Relaxed structures: Pnma Sr2Sn(101) on P42/mnm TiO2(101)

1 cell of Sr2Sn(101) on 3 of TiO2(101), with [010] along [10-1]; the film is strained by +5.0% and +2.0% in the plane and −2.0% along its normal. The learned potential PET-MAD placed the film on the substrate, for up to three pairs of terminations. DFT then relaxed up to 6 Å on each side of the interface, with the rest of the substrate held and the rest of the film rigid, and the same atoms of each slab alone.

The interface (96 O, 16 Sn, 32 Sr and 48 Ti atoms), relaxed in r2SCAN+rVV10:
192
Lattice="0 5.4581 0 -13.7624 0 0 0 0 57.6" pbc="T T F"
O -12.801 1.795 7.037
O -8.214 1.795 7.037
O -3.626 1.795 7.037
O -12.432 4.523 7.038
O -7.845 4.523 7.038
O -3.257 4.523 7.038
Ti -13.534 0.342 7.842
Ti -8.947 0.342 7.842
Ti -4.359 0.342 7.842
Ti -11.697 3.07 7.842
Ti -7.109 3.07 7.842
Ti -2.522 3.07 7.842
O -10.566 1.435 8.481
O -5.978 1.435 8.481
O -1.391 1.435 8.481
O -10.079 4.165 8.483
O -5.492 4.165 8.483
O -0.904 4.165 8.483
O -12.839 0.213 9.514
O -8.252 0.213 9.514
O -3.664 0.213 9.514
O -12.393 2.943 9.514
O -7.805 2.943 9.514
O -3.218 2.943 9.514
Ti -11.362 1.361 10.194
Ti -6.774 1.361 10.194
Ti -2.187 1.361 10.194
Ti -9.282 4.089 10.192
Ti -4.694 4.089 10.192
Ti -0.107 4.089 10.192
O -10.088 2.569 10.983
O -5.501 2.569 10.983
O -0.913 2.569 10.983
O -10.556 5.298 10.983
O -5.969 5.298 10.983
O -1.381 5.298 10.983
O -12.358 1.347 11.951
O -7.771 1.347 11.951
O -3.183 1.347 11.951
O -12.872 4.076 11.953
O -8.284 4.076 11.953
O -3.697 4.076 11.953
Ti -9.175 2.554 12.72
Ti -4.588 2.554 12.72
Ti 0 2.554 12.72
Ti -11.469 5.283 12.72
Ti -6.881 5.283 12.72
Ti -2.294 5.283 12.72
O -10.073 0.998 13.476
O -5.485 0.998 13.476
O -0.898 0.998 13.476
O -10.571 3.727 13.476
O -5.983 3.727 13.476
O -1.396 3.727 13.476
O -12.864 2.507 14.449
O -8.277 2.507 14.449
O -3.689 2.507 14.449
O -12.367 5.237 14.449
O -7.779 5.237 14.449
O -3.192 5.237 14.449
Ti -9.175 0.952 15.205
Ti -4.588 0.952 15.205
Ti 0 0.952 15.205
Ti -11.469 3.681 15.205
Ti -6.881 3.681 15.205
Ti -2.294 3.681 15.205
O -10.571 2.125 15.962
O -5.983 2.125 15.962
O -1.396 2.125 15.962
O -10.073 4.854 15.962
O -5.485 4.854 15.962
O -0.898 4.854 15.962
O -12.864 0.905 16.935
O -8.277 0.905 16.935
O -3.689 0.905 16.935
O -12.367 3.634 16.935
O -7.779 3.634 16.935
O -3.192 3.634 16.935
Ti -11.469 2.078 17.691
Ti -6.881 2.078 17.691
Ti -2.294 2.078 17.691
Ti -9.175 4.807 17.691
Ti -4.588 4.807 17.691
Ti 0 4.807 17.691
O -10.571 0.522 18.447
O -5.983 0.522 18.447
O -1.396 0.522 18.447
O -10.073 3.251 18.447
O -5.485 3.251 18.447
O -0.898 3.251 18.447
O -12.367 2.032 19.421
O -7.779 2.032 19.421
O -3.192 2.032 19.421
O -12.864 4.761 19.421
O -8.277 4.761 19.421
O -3.689 4.761 19.421
Ti -11.469 0.476 20.177
Ti -6.881 0.476 20.177
Ti -2.294 0.476 20.177
Ti -9.175 3.205 20.177
Ti -4.588 3.205 20.177
Ti 0 3.205 20.177
O -5.996 4.354 20.934
O -5.481 1.633 20.956
O -10.104 1.653 20.975
O -0.888 1.653 20.981
O -10.544 4.38 21.016
O -1.378 4.379 20.987
O -7.827 0.381 21.917
O -3.189 0.432 21.94
O -8.284 3.122 21.942
O -3.661 3.171 21.928
O -12.377 0.396 21.968
O -12.831 3.163 21.972
Ti -4.565 1.654 22.625
Ti -11.437 4.312 22.642
Ti -6.923 4.266 22.584
Ti -2.335 4.346 22.622
Ti -13.669 1.614 22.651
Ti -9.173 1.614 22.695
O -5.525 0.045 23.315
O -5.931 2.781 23.417
O -0.965 0.063 23.474
O -1.354 2.794 23.478
O -10.164 0.086 23.563
O -10.554 2.803 23.557
O -8.224 1.502 24.38
O -7.746 4.246 24.416
O -12.874 1.519 24.46
O -3.644 1.489 24.486
O -3.206 4.245 24.513
O -12.461 4.285 24.698
Ti -4.74 5.312 24.902
Ti -2.23 2.618 25.048
Ti -9.036 5.316 24.991
Ti -0.234 5.407 25.096
Ti -6.627 2.593 25.212
Ti -11.56 2.761 25.192
O -5.856 1.099 25.917
O -5.509 3.942 25.942
O -1.315 1.266 26.099
O -1.069 4.018 26.113
O -10.09 4.093 26.107
O -11.75 1.97 26.827
Sn -8.773 2.617 27.213
Sr -2.523 5.268 27.733
Sr -0.046 2.56 27.808
Sr -6.454 5.221 27.777
Sr -10.778 0.033 28.082
Sn -4.328 2.516 29.031
Sn -13.603 5.281 30.22
Sr -7.49 2.604 30.26
Sr -1.744 2.553 31.105
Sr -4.737 5.298 31.389
Sr -11.404 2.606 31.49
Sn -8.529 5.333 31.688
Sn -3.92 2.567 33.605
Sr -0.818 5.31 33.72
Sr -7.471 2.592 33.981
Sr -10.502 5.301 34.374
Sn -12.508 2.569 34.981
Sr -4.778 5.297 35.353
Sr -1.892 2.581 36.348
Sn -7.926 5.303 36.719
Sr -9.933 2.569 37.323
Sr -12.965 5.288 37.721
Sr -5.858 2.557 37.982
Sn -2.751 5.307 38.095
Sn -12.05 2.567 39.926
Sr -8.948 5.31 40.041
Sr -1.838 2.592 40.302
Sr -4.869 5.301 40.695
Sn -6.875 2.569 41.302
Sr -12.908 5.297 41.674
Sr -10.022 2.581 42.669
Sn -2.294 5.303 43.04
Sr -4.301 2.569 43.644
Sr -7.332 5.288 44.041
Sr -0.225 2.557 44.303
Sn -10.881 5.307 44.416
Sn -6.417 2.567 46.246
Sr -3.385 5.296 46.407
Sr -9.9 2.566 46.66
Sr -12.887 5.29 47.147
Sn -1.141 2.566 47.875
Sr -7.283 5.294 47.897
Sr -4.404 2.57 48.974
Sn -10.296 5.291 49.383
Sr -12.048 2.567 50.1
Sr -1.921 5.298 50.199
Sn -5.279 5.297 50.462
Sr -7.797 2.557 50.662

The strained slab of Pnma Sr2Sn(101) alone (16 Sn and 32 Sr atoms), relaxed in r2SCAN+rVV10:
48
Lattice="0 5.4581 0 -13.7624 0 0 0 0 38.4" pbc="T T F"
Sr -7.226 5.253 7.549
Sn -9.705 2.523 7.788
Sr -13.054 2.522 8.061
Sr -2.933 5.252 8.122
Sn -4.698 2.524 8.805
Sr -10.572 5.252 9.282
Sr -7.699 2.524 10.329
Sn -0.092 5.252 10.319
Sr -2.105 2.523 11.053
Sr -5.087 5.252 11.565
Sr -11.616 2.52 11.814
Sn -8.548 5.255 12.051
Sn -4.087 2.511 13.781
Sr -0.984 5.255 13.896
Sr -7.637 2.537 14.158
Sr -10.669 5.245 14.55
Sn -12.675 2.514 15.158
Sr -4.945 5.242 15.53
Sr -2.059 2.525 16.525
Sn -8.093 5.247 16.896
Sr -10.1 2.514 17.5
Sr -13.132 5.232 17.897
Sr -6.025 2.502 18.158
Sn -2.918 5.252 18.272
Sn -12.217 2.511 20.102
Sr -9.114 5.255 20.217
Sr -2.005 2.537 20.478
Sr -5.036 5.245 20.871
Sn -7.042 2.514 21.479
Sr -13.075 5.242 21.851
Sr -10.189 2.525 22.846
Sn -2.461 5.247 23.217
Sr -4.467 2.514 23.821
Sr -7.499 5.232 24.218
Sr -0.392 2.502 24.479
Sn -11.048 5.252 24.593
Sn -6.584 2.511 26.423
Sr -3.552 5.241 26.583
Sr -10.066 2.51 26.837
Sr -13.054 5.235 27.324
Sn -1.308 2.51 28.052
Sr -7.449 5.239 28.073
Sr -4.571 2.515 29.15
Sn -10.462 5.236 29.559
Sr -12.215 2.512 30.276
Sr -2.088 5.243 30.375
Sn -5.445 5.242 30.638
Sr -7.963 2.501 30.838

The interface (96 O, 16 Sn, 32 Sr and 48 Ti atoms), relaxed in r2SCAN+rVV10:
192
Lattice="0 5.4581 0 -13.7624 0 0 0 0 57.6" pbc="T T F"
O -12.801 1.795 6.94
O -8.214 1.795 6.94
O -3.626 1.795 6.94
O -12.432 4.523 6.941
O -7.845 4.523 6.941
O -3.257 4.523 6.941
Ti -13.534 0.342 7.745
Ti -8.947 0.342 7.745
Ti -4.359 0.342 7.745
Ti -11.697 3.07 7.745
Ti -7.109 3.07 7.745
Ti -2.522 3.07 7.745
O -10.566 1.435 8.385
O -5.978 1.435 8.385
O -1.391 1.435 8.385
O -10.079 4.165 8.386
O -5.492 4.165 8.386
O -0.904 4.165 8.386
O -12.839 0.213 9.418
O -8.252 0.213 9.418
O -3.664 0.213 9.418
O -12.393 2.943 9.418
O -7.805 2.943 9.418
O -3.218 2.943 9.418
Ti -11.362 1.361 10.098
Ti -6.774 1.361 10.098
Ti -2.187 1.361 10.098
Ti -9.282 4.089 10.095
Ti -4.694 4.089 10.095
Ti -0.107 4.089 10.095
O -10.088 2.569 10.887
O -5.501 2.569 10.887
O -0.913 2.569 10.887
O -10.556 5.298 10.887
O -5.969 5.298 10.887
O -1.381 5.298 10.887
O -12.358 1.347 11.855
O -7.771 1.347 11.855
O -3.183 1.347 11.855
O -12.872 4.076 11.857
O -8.284 4.076 11.857
O -3.697 4.076 11.857
Ti -9.175 2.554 12.623
Ti -4.588 2.554 12.623
Ti 0 2.554 12.623
Ti -11.469 5.283 12.623
Ti -6.881 5.283 12.623
Ti -2.294 5.283 12.623
O -10.073 0.998 13.38
O -5.485 0.998 13.38
O -0.898 0.998 13.38
O -10.571 3.727 13.38
O -5.983 3.727 13.38
O -1.396 3.727 13.38
O -12.864 2.507 14.353
O -8.277 2.507 14.353
O -3.689 2.507 14.353
O -12.367 5.237 14.353
O -7.779 5.237 14.353
O -3.192 5.237 14.353
Ti -9.175 0.952 15.109
Ti -4.588 0.952 15.109
Ti 0 0.952 15.109
Ti -11.469 3.681 15.109
Ti -6.881 3.681 15.109
Ti -2.294 3.681 15.109
O -10.571 2.125 15.865
O -5.983 2.125 15.865
O -1.396 2.125 15.865
O -10.073 4.854 15.865
O -5.485 4.854 15.865
O -0.898 4.854 15.865
O -12.864 0.905 16.838
O -8.277 0.905 16.838
O -3.689 0.905 16.838
O -12.367 3.634 16.838
O -7.779 3.634 16.838
O -3.192 3.634 16.838
Ti -11.469 2.078 17.595
Ti -6.881 2.078 17.595
Ti -2.294 2.078 17.595
Ti -9.175 4.807 17.595
Ti -4.588 4.807 17.595
Ti 0 4.807 17.595
O -10.571 0.522 18.351
O -5.983 0.522 18.351
O -1.396 0.522 18.351
O -10.073 3.251 18.351
O -5.485 3.251 18.351
O -0.898 3.251 18.351
O -12.367 2.032 19.324
O -7.779 2.032 19.324
O -3.192 2.032 19.324
O -12.864 4.761 19.324
O -8.277 4.761 19.324
O -3.689 4.761 19.324
Ti -11.469 0.476 20.08
Ti -6.881 0.476 20.08
Ti -2.294 0.476 20.08
Ti -9.175 3.205 20.08
Ti -4.588 3.205 20.08
Ti 0 3.205 20.08
O -10.583 4.351 20.844
O -10.068 1.644 20.893
O -0.895 1.643 20.852
O -5.479 1.655 20.876
O -5.985 4.382 20.904
O -1.393 4.373 20.875
O -12.383 0.378 21.815
O -3.213 0.433 21.838
O -12.831 3.123 21.816
O -3.674 3.172 21.847
O -7.764 0.464 21.864
O -8.261 3.208 21.86
Ti -13.655 1.56 22.538
Ti -2.333 4.358 22.538
Ti -4.529 1.646 22.561
Ti -9.144 1.675 22.551
Ti -11.503 4.228 22.556
Ti -6.916 4.37 22.553
O -10.129 0.068 23.179
O -0.924 0.063 23.32
O -1.323 2.796 23.289
O -5.506 0.06 23.372
O -10.498 2.813 23.412
O -5.955 2.805 23.354
O -12.835 1.538 24.311
O -12.392 4.301 24.344
O -3.637 1.563 24.354
O -3.155 4.269 24.401
O -8.196 1.428 24.46
O -7.792 4.25 24.54
Ti -9.433 5.267 24.797
Ti -2.086 2.607 24.901
Ti -4.621 5.348 24.932
Ti -0.056 5.364 24.913
Ti -6.796 2.553 24.962
Ti -11.344 2.6 25.202
O -10.425 1.141 25.814
O -1.399 1.183 25.854
O -5.756 1.285 25.93
O -0.94 3.922 25.911
O -10.161 3.986 25.923
O -5.453 4.021 25.961
Sr -7.26 5.246 27.003
Sn -13.209 2.673 27.504
Sr -11.012 5.337 27.796
Sr -4.929 2.59 27.883
Sr -1.44 5.362 27.87
Sn -8.311 2.565 28.713
Sn -4.068 5.342 30.054
Sr -1.079 2.65 30.512
Sr -7.686 5.33 30.725
Sr -10.825 2.65 30.869
Sn -12.807 5.406 31.552
Sr -5.064 2.638 31.903
Sr -2.178 5.354 32.898
Sn -8.212 2.632 33.269
Sr -10.218 5.366 33.873
Sr -13.25 2.647 34.27
Sr -6.143 5.378 34.531
Sn -3.037 2.628 34.645
Sn -12.335 5.368 36.475
Sr -9.233 2.625 36.59
Sr -2.123 5.343 36.851
Sr -5.155 2.634 37.244
Sn -7.161 5.365 37.852
Sr -13.194 2.638 38.224
Sr -10.307 5.354 39.219
Sn -2.579 2.632 39.59
Sr -4.586 5.366 40.194
Sr -7.618 2.647 40.591
Sr -0.511 5.378 40.852
Sn -11.166 2.628 40.965
Sn -6.703 5.368 42.796
Sr -3.6 2.625 42.911
Sr -10.254 5.343 43.172
Sr -13.285 2.634 43.565
Sn -1.528 5.365 44.173
Sr -7.561 2.638 44.545
Sr -4.675 5.354 45.54
Sn -10.709 2.632 45.911
Sr -12.62 5.361 46.635
Sr -1.967 2.629 46.838
Sr -8.666 5.369 47.028
Sn -5.632 2.627 47.414
Sn -1.32 5.359 49.064
Sr -4.889 5.362 49.273
Sr -11.921 2.635 49.432
Sr -8.107 2.631 50.015
Sn -9.973 5.36 49.951
Sr -2.263 2.627 50.683

The strained slab of Pnma Sr2Sn(101) alone (16 Sn and 32 Sr atoms), relaxed in r2SCAN+rVV10:
48
Lattice="0 5.4581 0 -13.7624 0 0 0 0 38.4" pbc="T T F"
Sr -7.584 5.378 7.231
Sr -1.737 5.373 7.849
Sn -13.664 2.644 7.891
Sr -11.732 5.374 8.499
Sr -4.857 2.648 8.662
Sn -8.37 2.649 8.88
Sn -4.159 5.377 10.518
Sr -1.086 2.639 10.869
Sr -7.755 5.377 11.088
Sr -10.889 2.645 11.279
Sn -12.785 5.373 12.091
Sr -5.085 2.649 12.377
Sr -2.199 5.366 13.371
Sn -8.233 2.644 13.742
Sr -10.24 5.377 14.347
Sr -13.272 2.658 14.744
Sr -6.165 5.389 15.005
Sn -3.058 2.639 15.118
Sn -12.357 5.379 16.949
Sr -9.255 2.636 17.064
Sr -2.145 5.354 17.325
Sr -5.176 2.646 17.718
Sn -7.182 5.377 18.326
Sr -13.215 2.649 18.698
Sr -10.329 5.366 19.692
Sn -2.601 2.644 20.063
Sr -4.608 5.377 20.668
Sr -7.639 2.658 21.065
Sr -0.532 5.389 21.326
Sn -11.188 2.639 21.439
Sn -6.724 5.379 23.27
Sr -3.622 2.636 23.385
Sr -10.275 5.354 23.646
Sr -13.306 2.646 24.039
Sn -1.55 5.377 24.646
Sr -7.583 2.649 25.018
Sr -4.697 5.366 26.013
Sn -10.731 2.644 26.384
Sr -12.641 5.372 27.109
Sr -1.988 2.64 27.312
Sr -8.687 5.38 27.502
Sn -5.654 2.639 27.887
Sn -1.342 5.37 29.538
Sr -4.91 5.373 29.747
Sr -11.943 2.646 29.906
Sn -9.995 5.371 30.425
Sr -8.128 2.642 30.489
Sr -2.284 2.639 31.156
